Relaxed structures from a DFT study of an O vacancy near the interface of La-doped HfO2/SiO2 on Si(001)

They can include metastable forms and reference structures, such as a clean host or a free molecule. Learned potentials proposed many of the starting structures, and made any amorphous part.

A reaction's end (H5Hf29La4O127Si122, charge +1), relaxed in r2SCAN:
287
Lattice="10.8885 0 0 0 10.8885 0 -0.2157 0.2866 38.3443" pbc="T T T"
Si 7.354 1.448 0.138
Si 6.38 6.528 0.298
Si 3.56 9.422 0.289
Si 9.248 3.925 0.431
Si 4.27 4.272 0.549
Si 1.663 6.963 0.517
Si 9.946 9.981 0.509
Si 0.675 0.911 0.589
Si 5.542 2.578 1.51
Si 5.318 8.274 1.512
Si 8.002 5.466 1.667
Si 10.877 8.165 1.669
Si 8.25 0.049 1.794
Si 10.757 2.748 1.793
Si 2.503 10.894 1.751
Si 2.789 5.48 1.904
Si 4.028 1.381 2.934
Si 6.72 9.56 2.95
Si 6.731 4.028 3.032
Si 9.421 6.838 2.977
Si 1.299 4.107 3.086
Si 4.094 6.956 3.125
Si 9.44 1.46 3.232
Si 1.258 9.511 3.161
Si 5.354 10.914 4.342
Si 2.69 2.736 4.383
Si 5.41 5.474 4.393
Si 10.786 5.493 4.382
Si 8.075 8.204 4.351
Si 10.813 0.034 4.49
Si 8.051 2.792 4.519
Si 2.663 8.211 4.496
Si 4.005 4.138 5.746
Si 1.327 1.398 5.796
Si 6.672 1.385 5.782
Si 9.454 4.162 5.802
Si 1.261 6.833 5.781
Si 6.766 6.833 5.765
Si 4.028 9.596 5.792
Si 9.413 9.555 5.769
Si 5.337 2.778 7.133
Si 10.82 2.781 7.123
Si 2.634 5.474 7.121
Si 5.384 8.204 7.116
Si 10.796 8.219 7.129
Si 8.064 10.921 7.121
Si 8.11 5.512 7.171
Si 2.673 10.937 7.169
Si 3.994 1.436 8.526
Si 9.43 1.412 8.465
Si 1.28 4.134 8.497
Si 6.716 4.134 8.493
Si 3.999 6.852 8.471
Si 9.46 6.882 8.521
Si 1.28 9.573 8.502
Si 6.721 9.576 8.495
Si 5.383 0.078 9.85
Si 10.819 0.094 9.834
Si 8.052 2.745 9.848
Si 5.352 5.503 9.848
Si 2.607 2.777 9.873
Si 10.831 5.518 9.852
Si 2.644 8.197 9.858
Si 8.082 8.238 9.861
Si 9.45 4.122 11.134
Si 3.976 4.136 11.201
Si 6.716 6.871 11.207
Si 4.012 9.607 11.17
Si 9.438 9.647 11.171
Si 1.256 1.441 11.266
Si 6.683 1.429 11.288
Si 1.304 6.838 11.261
Si 8.083 5.434 12.48
Si 5.364 8.277 12.543
Si 10.807 8.299 12.493
Si 5.238 2.786 12.637
Si 10.752 2.841 12.599
Si 2.655 5.424 12.64
Si 2.683 10.956 12.561
Si 8.117 10.977 12.603
Si 9.46 6.85 13.729
Si 6.675 4.16 13.891
Si 4.031 6.886 13.884
Si 1.281 9.644 13.883
Si 6.738 9.62 13.94
Si 9.408 1.507 14.005
Si 3.869 1.435 14.106
Si 1.264 4.067 14.077
Si 0.289 0.475 15.123
Si 0.186 5.872 15.111
Si 7.917 7.935 15.082
Si 2.455 8.052 15.149
Si 5.628 5.796 15.204
Si 5.589 0.312 15.27
Si 7.738 2.625 15.301
Si 1.946 2.194 15.454
O 1.318 6.959 15.597
O 6.797 6.882 15.67
O 6.672 1.452 15.757
O 8.854 8.434 16.342
H 5.033 5.222 16.438
O 10.344 5.487 16.52
O 3.143 8.586 16.544
H 10.773 10.875 16.46
O 5.019 10.49 16.635
O 8.161 3.435 16.666
O 1.97 2.395 17.134
Si 3.754 9.825 17.366
O 2.596 10.879 17.669
Si 8.861 8.369 17.937
Si 10.42 5.671 18.098
Si 8.065 4.002 18.166
Si 1.891 1.281 18.345
O 7.163 5.351 18.325
O 7.367 8.044 18.459
O 9.419 9.763 18.486
O 9.802 7.141 18.558
O 0.361 0.826 18.71
O 9.541 4.45 18.689
O 1.026 5.647 18.699
O 4.261 9.29 18.823
O 5.115 6.797 19.019
O 7.445 2.849 19.095
Si 6.734 6.695 19.118
Si 10.256 10.713 19.497
Si 4.197 7.925 19.718
O 2.591 1.686 19.752
O 5.547 1.105 19.862
O 3.18 4.757 19.933
O 2.706 7.316 19.928
Si 2 5.851 19.959
Si 6.446 2.36 20.256
O 0.213 9.601 20.399
O 9.277 0.641 20.455
O 5.545 3.716 20.615
O 7.188 6.729 20.677
O 2.75 9.939 20.934
O 4.969 8.513 21.034
Hf 4.621 10.674 21.031
O 0.553 3.141 21.241
Si 4.175 4.426 21.168
O 1.075 5.734 21.322
La 9.9 7.481 21.412
O 9.49 5.074 21.501
O 7.305 2.152 21.628
O 8.408 9.205 21.589
Si 1.324 9.843 21.609
Hf 2.127 2.035 21.694
Si 0.053 4.501 21.893
O 4.703 5.748 21.951
Hf 8.232 0.317 22.091
O 3.371 3.546 22.226
Hf 6.684 8.352 22.241
O 6.246 10.427 22.192
O 0.976 0.39 22.308
La 7.285 4.705 22.273
O 3.85 0.939 22.447
O 1.066 8.65 22.639
O 7.758 6.84 23.063
O 0.044 4.332 23.5
O 9.476 0.646 23.552
O 10.171 7.308 23.679
O 1.914 2.089 23.902
Hf 4.409 6.295 23.9
O 5.307 8.009 23.87
O 6.05 5.003 24.227
O 7.543 9.194 24.158
Hf 0.366 0.894 24.394
Hf 3.842 1.463 24.45
O 5.573 2.329 24.391
O 2.55 6.878 24.381
Hf 0.843 8.073 24.668
Hf 8.551 7.473 24.826
O 1.334 10.126 25.074
O 4.383 10.529 25.061
Hf 10.577 4.434 25.412
O 8.808 5.495 25.54
Hf 6.036 9.39 25.458
O 10.471 2.286 25.697
O 0.503 6.203 25.674
Hf 6.033 3.658 25.776
O 4.283 5.685 25.855
O 9.83 8.676 25.918
H 2.006 3.273 26.205
O 2.677 1.186 26.345
O 7.041 7.687 26.338
O 7.746 2.912 26.424
O 1.582 4.097 26.496
Hf 2.359 6.146 26.537
O 1.911 8.111 26.605
O 4.529 8.519 26.634
Hf 2.93 9.911 26.568
O 7.083 10.375 26.96
O 6.474 5.097 27.327
Hf 5.384 6.796 27.33
Hf 9.3 2.138 27.464
O 9.881 0.211 27.633
O 10.015 4.205 27.564
Hf 8.424 5.49 27.6
Hf 8.942 9.214 27.708
Hf 3.724 1.993 27.861
O 4.316 10.842 28.013
O 3.713 6.002 28.21
O 9.05 7.213 28.158
O 1.108 6.112 28.309
O 1.846 9.843 28.386
Hf 6.384 0.264 28.732
O 0.062 2.243 28.795
O 2.718 3.347 28.866
Hf 0.916 4.166 28.908
O 7.805 1.819 29.021
O 5.273 2.046 29.25
O 10.371 9.291 29.241
Hf 0.466 0.305 29.263
O 5.765 7.224 29.254
Hf 1.059 7.9 29.308
O 7.687 9.69 29.388
O 8.166 4.749 29.516
O 2.415 0.975 29.679
O 3.055 7.952 29.842
Hf 3.314 10.025 29.992
Hf 6.838 3.322 30.224
Hf 4.091 6.132 30.152
O 5.349 10.102 30.204
O 5.2 4.446 30.473
O 2.277 5.175 30.639
O -0.033 4.501 30.716
O -0.09 7.119 30.71
Hf 6.541 8.5 30.688
O 8.17 7.436 30.84
Hf 9.214 5.789 31.017
O 1.417 9.409 31.043
O 10.676 0.575 31.183
La 3.687 2.365 31.211
O 6.227 2.036 31.73
O 5.09 7.332 31.712
O 1.247 2.768 31.805
La 9.813 8.992 31.766
Si 1.388 4.485 31.867
O 3.428 10.828 31.877
O 7.915 4.262 31.96
Si 0.058 1.737 32.276
O 9.515 2.395 32.491
O 7.291 9.443 32.495
O 2.942 4.228 32.712
O 9.444 6.614 32.95
Hf 2.267 9.656 33.008
O 0.68 5.16 33.143
Si 8.515 3.414 33.225
O 3.043 7.859 33.224
Si 4.585 7.38 33.276
Si 6.103 1.94 33.353
O 0.572 1.187 33.718
O 4.872 2.991 33.661
O 5.852 0.409 33.796
O 4.777 5.838 33.793
O 0.261 9.612 33.782
Si 4.015 4.398 33.903
Si 10.243 5.644 33.948
Si 6.49 9.774 33.885
O 7.417 2.565 34.043
O 5.426 8.537 34.047
O 9.307 4.346 34.252
O 3.027 10.559 34.59
Si 0.025 10.921 34.767
O 9.403 0.396 35.216
O 7.359 9.771 35.257
O 3.389 4.359 35.357
O 10.663 6.222 35.374
Si 2.596 0.293 36.001
O 2.703 1.916 36.001
O 0.982 10.827 36.065
Si 8.233 10.721 36.247
O 0.982 4.011 36.288
Si 2.511 3.471 36.38
Si 0.151 5.354 36.697
O 7.262 0.914 37.01
O 3.475 10.547 37.211
H 6.778 7.327 37.39
O 9.05 9.886 37.371
O 9.7 4.926 37.467
H 0.781 1.721 37.595
O 1.022 6.361 37.572
O 3.09 3.774 37.836
O 8.031 3.064 38.168
O 5.039 5.677 38.184
O 2.41 8.42 38.243

A reaction's end (H5Hf29La4O127Si122, charge +1), relaxed in r2SCAN:
287
Lattice="10.8885 0 0 0 10.8885 0 -0.2157 0.2866 38.3443" pbc="T T T"
Si 7.348 1.486 0.14
Si 6.414 6.588 0.317
Si 3.565 9.462 0.293
Si 9.238 3.959 0.458
Si 4.293 4.336 0.517
Si 1.652 7.007 0.477
Si 9.948 10.022 0.508
Si 0.679 0.95 0.601
Si 5.53 2.618 1.496
Si 5.32 8.314 1.521
Si 8.003 5.501 1.695
Si 10.878 8.199 1.66
Si 2.502 0.036 1.759
Si 8.246 0.083 1.792
Si 10.753 2.778 1.807
Si 2.78 5.516 1.865
Si 4.03 1.415 2.932
Si 6.72 4.055 3.036
Si 9.432 6.872 2.985
Si 6.723 9.595 2.957
Si 1.307 4.142 3.077
Si 4.083 6.981 3.111
Si 9.436 1.486 3.238
Si 1.256 9.537 3.162
Si 5.357 0.059 4.344
Si 2.692 2.767 4.38
Si 5.398 5.502 4.391
Si 10.796 5.522 4.383
Si 8.079 8.234 4.355
Si 10.811 0.059 4.492
Si 8.045 2.819 4.521
Si 2.662 8.235 4.493
Si 1.328 1.424 5.792
Si 6.675 1.411 5.789
Si 4.005 4.163 5.75
Si 9.457 4.187 5.798
Si 1.267 6.858 5.786
Si 6.764 6.857 5.76
Si 4.03 9.621 5.788
Si 9.416 9.58 5.775
Si 8.067 0.055 7.125
Si 5.338 2.802 7.137
Si 10.822 2.803 7.123
Si 2.636 5.497 7.126
Si 5.385 8.228 7.114
Si 10.799 8.241 7.133
Si 2.674 0.072 7.166
Si 8.111 5.535 7.167
Si 9.436 1.431 8.467
Si 3.997 1.455 8.527
Si 1.282 4.154 8.498
Si 6.723 4.155 8.494
Si 4.005 6.872 8.473
Si 9.461 6.901 8.522
Si 1.285 9.594 8.504
Si 6.724 9.595 8.497
Si 10.822 0.11 9.838
Si 8.057 2.762 9.85
Si 5.387 0.095 9.851
Si 2.611 2.795 9.874
Si -0.056 5.534 9.853
Si 5.359 5.522 9.85
Si 2.649 8.215 9.858
Si 8.085 8.255 9.863
Si 9.455 4.134 11.137
Si 3.986 4.151 11.201
Si 6.724 6.885 11.213
Si 4.02 9.621 11.17
Si 9.442 9.661 11.175
Si 6.691 1.442 11.29
Si 1.262 1.456 11.268
Si 1.309 6.853 11.26
Si 8.087 5.442 12.485
Si 5.371 8.292 12.547
Si 10.81 8.308 12.496
Si 8.122 0.102 12.611
Si 5.248 2.798 12.639
Si 10.758 2.854 12.602
Si 2.664 5.439 12.636
Si 2.691 10.969 12.558
Si 9.469 6.85 13.735
Si 6.683 4.167 13.902
Si 4.037 6.898 13.884
Si 1.288 9.656 13.876
Si 9.417 1.519 14.011
Si 6.744 9.63 13.95
Si 3.884 1.44 14.103
Si 1.281 4.076 14.072
Si 0.304 0.487 15.121
Si 0.205 5.875 15.114
Si 7.92 7.933 15.078
Si 2.462 8.069 15.144
Si 5.629 5.804 15.21
Si 5.595 0.319 15.287
Si 7.749 2.632 15.317
Si 1.971 2.201 15.448
O 1.325 6.976 15.591
O 6.799 6.887 15.675
O 6.68 1.46 15.77
O 8.864 8.42 16.336
H 5.034 5.233 16.446
O 10.398 5.468 16.535
O 3.145 8.606 16.536
H 10.793 10.878 16.455
O 8.181 3.435 16.685
O 5.015 10.508 16.652
O 2.022 2.396 17.126
Si 3.764 9.819 17.391
O 2.605 10.867 17.723
Si 8.889 8.364 17.928
Si 10.47 5.666 18.11
Si 8.11 3.986 18.193
Si 1.912 1.3 18.35
O 7.205 5.328 18.38
O 9.439 9.776 18.442
O 9.845 7.144 18.547
O 7.411 8.026 18.486
O 0.357 0.889 18.677
O 9.589 4.445 18.703
O 1.064 5.663 18.741
O 4.292 9.238 18.815
O 7.513 2.815 19.122
O 5.176 6.772 19.088
Si 6.793 6.682 19.168
Si 10.277 10.736 19.443
O 2.597 1.716 19.76
Si 4.247 7.912 19.756
O 5.631 1.023 19.904
O 3.228 4.748 19.953
Si 2.045 5.836 20.008
O 2.757 7.302 19.99
Si 6.506 2.306 20.271
O 0.285 9.629 20.289
O 9.285 0.596 20.443
O 5.577 3.64 20.605
O 7.287 6.719 20.719
O 2.822 9.988 20.937
O 5.03 8.514 21.065
Hf 4.695 10.67 21.142
Si 4.243 4.406 21.169
O 0.596 3.12 21.264
La 9.983 7.476 21.347
O 1.107 5.695 21.358
O 9.536 5.076 21.533
Si 1.359 9.859 21.524
O 8.441 9.135 21.633
Hf 2.18 2.034 21.714
O 7.345 2.11 21.658
Si 0.084 4.466 21.942
O 4.87 5.707 21.91
Hf 8.266 0.255 22.095
O 3.414 3.568 22.249
O 1.001 0.373 22.276
La 7.341 4.657 22.269
Hf 6.727 8.272 22.308
O 6.299 10.375 22.312
O 3.934 0.988 22.523
O 1.055 8.619 22.474
O 7.613 6.696 23.235
O 0.021 4.209 23.536
O 9.494 0.556 23.555
O 10.17 7.349 23.655
Hf 4.398 6.241 23.848
O 2.568 6.787 23.764
O 1.925 2.021 23.909
O 5.281 7.98 23.899
O 5.851 4.62 24.184
O 7.588 9.102 24.213
Hf 0.387 0.789 24.386
Hf 1.055 7.895 24.456
Hf 3.77 1.405 24.577
O 5.872 1.876 24.646
Hf 8.625 7.436 24.891
O 1.281 9.982 25.008
O 4.254 10.43 25.03
H 6.361 1.23 25.195
Hf 6.001 9.347 25.437
Hf 10.719 4.289 25.488
O 0.703 6.064 25.488
O 8.939 5.453 25.583
O 10.414 2.114 25.722
Hf 5.94 3.631 25.858
O 4.207 5.848 25.853
O 9.831 8.462 26.14
O 2.535 1.056 26.317
O 2.17 7.935 26.274
O 7.69 2.96 26.531
O 7.091 7.703 26.465
Hf 2.865 9.81 26.57
O 6.713 10.802 26.65
Hf 2.308 5.947 26.737
O 1.538 4.014 26.767
O 4.623 8.623 26.809
O 6.362 5.077 27.271
Hf 9.231 1.949 27.448
Hf 5.339 6.839 27.386
O 9.929 4.03 27.54
Hf 8.342 5.292 27.553
O 9.762 10.893 27.757
Hf 3.422 2.004 27.885
Hf 9.059 8.851 27.925
O 4.134 10.883 28.034
O 3.744 5.92 28.306
O 1.063 6.125 28.387
O 9.072 6.864 28.447
O 1.762 9.621 28.388
Hf 6.238 0.279 28.558
O -0.045 2.093 28.786
Hf 0.759 4.029 28.786
O 7.69 1.708 29.001
O 7.459 9.537 29.035
O 5.137 2.104 29.09
O 2.6 3.372 29.149
O 5.792 7.144 29.316
Hf 0.381 11.021 29.277
O 10.374 9.09 29.445
O 8.075 4.591 29.479
O 2.295 0.915 29.574
Hf 1.165 7.702 29.705
O 3.219 7.991 29.849
Hf 3.304 10.015 29.951
Hf 6.748 3.227 30.194
O 5.319 10.163 30.174
Hf 4.134 6.111 30.255
O 5.147 4.388 30.526
O -0.039 4.577 30.63
Hf 6.491 8.546 30.642
O 2.166 5.746 30.829
Hf 9.094 5.8 30.913
O 8.131 7.518 30.879
O -0.175 7.084 30.993
O 1.463 9.287 31.145
O -0.137 0.515 31.222
La 3.598 2.307 31.214
O 6.132 1.966 31.696
O 1.193 2.858 31.759
Si 1.341 4.635 31.798
O 5.126 7.376 31.752
O 3.376 10.859 31.846
O 7.868 4.236 31.915
La 9.764 8.905 32.01
Si 0.055 1.768 32.239
O 9.457 2.337 32.38
O 2.955 4.283 32.537
O 7.265 9.506 32.47
O 9.277 6.497 32.959
O 0.642 5.168 33.144
Hf 2.295 9.678 33.053
Si 8.481 3.362 33.152
Si 6.032 1.921 33.323
Si 4.624 7.398 33.314
O 3.092 7.901 33.309
O 4.807 2.99 33.623
O 0.565 1.287 33.716
O 5.781 0.403 33.81
Si 3.967 4.416 33.801
O 4.784 5.829 33.759
Si 10.164 5.571 33.922
O 0.305 9.685 33.852
Si 6.49 9.804 33.884
O 7.369 2.528 33.972
O 5.49 8.525 34.1
O 9.312 4.216 34.217
O 3.054 10.634 34.604
Si 0.055 11.03 34.788
O 9.429 0.488 35.237
O 3.228 4.408 35.199
O 7.415 9.836 35.219
O 10.56 6.187 35.343
Si 2.626 0.364 36.018
O 2.732 1.983 36.015
O 1.009 10.927 36.085
Si 8.254 10.786 36.242
Si 2.485 3.541 36.336
O 0.94 4.037 36.339
Si 0.108 5.395 36.692
O 7.261 0.956 37.008
O 3.497 10.603 37.225
H 6.832 7.395 37.421
O 9.063 9.938 37.362
O 9.68 4.989 37.509
O 0.988 6.452 37.505
H 0.799 1.778 37.618
O 3.158 3.902 37.733
O 8.028 3.1 38.179
O 5.081 5.74 38.185
O 2.415 8.466 38.228

A reaction's end (H5Hf29La4O127Si122, charge +1), relaxed in r2SCAN:
287
Lattice="10.8885 0 0 0 10.8885 0 -0.2157 0.2866 38.3443" pbc="T T T"
Si 7.359 1.458 0.159
Si 6.386 6.525 0.304
Si 3.572 9.425 0.295
Si 9.258 3.925 0.459
Si 1.674 6.966 0.52
Si 9.957 9.99 0.521
Si 0.685 0.919 0.602
Si 4.274 4.276 0.571
Si 5.55 2.582 1.523
Si 5.329 8.275 1.516
Si 8.008 5.469 1.679
Si -0.003 8.166 1.671
Si 8.258 0.052 1.806
Si 10.766 2.747 1.814
Si 2.515 10.897 1.756
Si 2.795 5.488 1.917
Si 4.038 1.381 2.941
Si 6.74 4.029 3.043
Si 9.432 6.84 2.982
Si 6.73 9.56 2.955
Si 1.309 4.11 3.096
Si 4.105 6.961 3.132
Si 9.45 1.458 3.247
Si 1.269 9.511 3.163
Si 5.364 10.912 4.346
Si 2.701 2.735 4.387
Si 5.418 5.475 4.398
Si 10.795 5.494 4.387
Si 8.085 8.204 4.355
Si 8.06 2.792 4.527
Si 2.673 8.213 4.5
Si 10.825 10.919 4.495
Si 4.015 4.137 5.748
Si 1.338 1.396 5.797
Si 6.682 1.382 5.785
Si 9.464 4.162 5.806
Si 1.272 6.833 5.783
Si 6.777 6.831 5.766
Si 4.039 9.596 5.795
Si 9.424 9.552 5.77
Si 5.346 2.776 7.133
Si 10.831 2.777 7.123
Si 2.644 5.471 7.12
Si 5.394 8.201 7.115
Si 10.807 8.217 7.13
Si 8.076 10.917 7.12
Si 8.12 5.51 7.172
Si 2.683 10.936 7.17
Si 4.004 1.433 8.524
Si 9.442 1.406 8.461
Si 1.291 4.13 8.493
Si 6.727 4.131 8.49
Si 4.011 6.848 8.467
Si 9.47 6.879 8.52
Si 1.29 9.57 8.5
Si 6.733 9.571 8.492
Si 10.829 0.088 9.832
Si 8.062 2.738 9.839
Si -0.047 5.512 9.845
Si 5.364 5.499 9.845
Si 2.655 8.191 9.849
Si 5.395 10.96 9.842
Si 2.618 2.774 9.869
Si 8.094 8.234 9.858
Si 9.459 4.114 11.121
Si 3.987 4.133 11.194
Si 6.729 6.866 11.204
Si 4.025 9.599 11.158
Si 9.45 9.64 11.168
Si 1.267 1.436 11.26
Si 6.695 1.421 11.277
Si 1.315 6.832 11.25
Si 8.096 5.423 12.47
Si -0.069 8.287 12.485
Si 5.375 8.272 12.535
Si 2.699 10.946 12.545
Si 5.252 2.777 12.622
Si 10.759 2.838 12.586
Si 2.666 5.423 12.629
Si 8.126 10.971 12.596
Si 9.475 6.832 13.721
Si 6.686 4.149 13.878
Si 4.041 6.881 13.875
Si 1.298 9.633 13.866
Si 6.747 9.614 13.932
Si 9.418 1.503 13.992
Si 3.889 1.423 14.084
Si 1.273 4.067 14.057
Si 0.305 0.468 15.092
Si 0.205 5.866 15.115
Si 7.923 7.916 15.056
Si 2.473 8.052 15.143
Si 5.634 5.782 15.19
Si 5.603 0.307 15.266
Si 7.752 2.62 15.292
Si 1.964 2.187 15.404
O 1.336 6.958 15.588
O 6.804 6.866 15.651
O 6.686 1.449 15.752
O 8.866 8.405 16.311
H 5.042 5.207 16.426
H -0.091 10.866 16.43
O 10.388 5.484 16.536
O 3.158 8.587 16.539
O 8.179 3.441 16.65
O 5.03 10.492 16.632
O 1.996 2.391 17.077
Si 3.774 9.818 17.37
O 2.616 10.871 17.683
Si 8.854 8.37 17.905
Si 10.434 5.684 18.114
Si 8.084 3.995 18.155
Si 1.89 1.294 18.296
O 7.171 5.335 18.332
O 7.362 8.034 18.427
O 9.378 9.796 18.404
O 9.802 7.158 18.547
O 0.346 0.859 18.631
O 9.552 4.457 18.687
O 1.02 5.672 18.761
O 4.31 9.261 18.811
O 5.131 6.773 19.042
O 7.484 2.822 19.075
Si 6.752 6.69 19.114
Si 10.234 10.74 19.403
O 2.565 1.749 19.694
Si 4.217 7.909 19.73
O 5.587 1.063 19.842
O 3.198 4.774 19.953
Si 2.013 5.857 20.012
O 2.723 7.322 19.956
Si 6.466 2.339 20.223
O 0.208 9.617 20.263
O 9.263 0.653 20.383
O 5.555 3.681 20.538
O 7.229 6.744 20.666
O 2.756 10.005 20.786
Hf 4.651 10.639 21.002
O 4.981 8.496 21.057
O 0.55 3.151 21.244
Si 4.215 4.387 21.152
O 1.108 5.722 21.383
La 9.941 7.497 21.397
O 9.533 5.102 21.483
Si 1.328 9.865 21.454
Hf 2.11 2.027 21.632
O 7.297 2.153 21.619
O 8.428 9.204 21.567
Si 0.068 4.499 21.938
O 4.841 5.658 21.947
Hf 8.237 0.312 22.029
O 0.953 0.371 22.212
O 3.406 3.487 22.19
La 7.349 4.727 22.201
O 6.267 10.418 22.199
Hf 6.731 8.343 22.273
O 3.827 0.876 22.413
O 1.101 8.634 22.434
O 7.831 6.836 23.075
O 9.445 0.632 23.507
O -0.022 4.266 23.532
O 10.255 7.419 23.688
O 2.668 6.881 23.797
O 1.826 2.044 23.851
Hf 4.486 6.264 23.868
O 5.393 7.971 23.912
O 6.174 4.902 24.23
O 7.589 9.185 24.182
Hf 0.319 0.83 24.359
Hf 3.652 1.269 24.404
Hf 1.141 7.968 24.432
O 5.165 2.333 24.792
Hf 8.662 7.501 24.86
O 1.404 10.089 24.963
O 4.372 10.395 25.04
Hf 10.73 4.365 25.494
O 0.759 6.123 25.452
Hf 6.084 9.362 25.49
O 8.988 5.559 25.629
O 10.448 2.189 25.713
Hf 6.043 3.753 25.829
O 4.252 5.747 25.842
O 9.759 8.688 26.064
O 2.713 1.127 26.343
O 2.159 7.994 26.312
O 7.711 2.878 26.35
O 7.108 7.669 26.419
Hf 2.955 9.835 26.574
Hf 2.34 5.98 26.72
O 1.538 4.088 26.768
O 4.635 8.57 26.771
H 4.546 3.289 27.04
O 7.035 10.415 26.997
Hf 9.238 2.079 27.437
O 6.49 5.118 27.353
Hf 5.379 6.818 27.394
O 9.931 4.129 27.571
Hf 8.437 5.517 27.628
O 9.809 11.045 27.715
Hf 8.897 9.147 27.796
Hf 3.492 1.954 28.017
O 4.258 10.834 28.064
O 3.771 5.928 28.286
O 9.092 7.166 28.333
O 1.097 6.164 28.398
O 1.78 9.724 28.351
Hf 6.321 0.262 28.767
O 0.003 2.18 28.789
Hf 0.825 4.084 28.824
O 7.717 1.841 28.995
O 2.636 3.363 29.159
Hf 0.398 0.229 29.264
O 5.172 2.037 29.253
O 5.787 7.232 29.304
O 10.329 9.249 29.355
O 8.14 4.739 29.549
Hf 1.033 7.87 29.518
O 7.634 9.714 29.451
O 2.366 0.94 29.586
O 3.092 7.968 29.834
Hf 3.296 10.002 29.978
Hf 4.094 6.136 30.239
Hf 6.803 3.326 30.254
O 5.303 10.105 30.258
O 5.178 4.436 30.552
O -0.005 4.57 30.677
Hf 6.515 8.512 30.734
O 2.303 5.462 30.891
O -0.132 7.144 30.911
O 8.135 7.439 30.91
Hf 9.18 5.788 31.056
O 1.424 9.392 31.07
O 10.681 0.561 31.202
La 3.649 2.336 31.299
O 6.211 2.003 31.743
O 1.205 2.798 31.767
O 5.071 7.362 31.765
Si 1.36 4.535 31.884
La 9.733 9 31.876
O 3.364 10.865 31.863
O 7.889 4.244 31.992
Si 0.053 1.752 32.27
O 9.503 2.395 32.489
O 7.268 9.452 32.547
O 2.873 4.138 32.797
O 9.34 6.578 33.023
Hf 2.246 9.678 33.032
O 0.593 5.126 33.167
Si 8.495 3.389 33.251
Si 4.558 7.389 33.324
O 3.026 7.894 33.28
Si 6.088 1.918 33.368
O 0.573 1.212 33.72
O 4.875 2.991 33.674
O 5.805 0.395 33.827
O 4.728 5.83 33.789
O 0.256 9.636 33.817
Si 3.991 4.38 33.93
Si 6.463 9.771 33.935
Si 10.176 5.617 33.992
O 7.412 2.51 34.056
O 5.417 8.523 34.112
O 9.262 4.305 34.311
O 3.029 10.59 34.595
Si 0.027 10.959 34.785
O 9.401 0.422 35.232
O 7.357 9.787 35.288
O 3.427 4.364 35.412
O 10.63 6.211 35.4
Si 2.605 0.309 36.015
O 2.721 1.928 36.026
O 0.988 10.859 36.079
O 0.994 4.017 36.294
Si 8.237 10.742 36.268
Si 2.521 3.479 36.411
Si 0.16 5.355 36.715
O 7.261 0.927 37.031
O 3.485 10.547 37.214
H 6.785 7.318 37.394
O 9.063 9.903 37.381
O 9.722 4.925 37.505
H 0.784 1.738 37.61
O 1.044 6.368 37.57
O 3.075 3.774 37.878
O 8.04 3.069 38.187
O 5.042 5.675 38.195
O 2.421 8.425 38.251
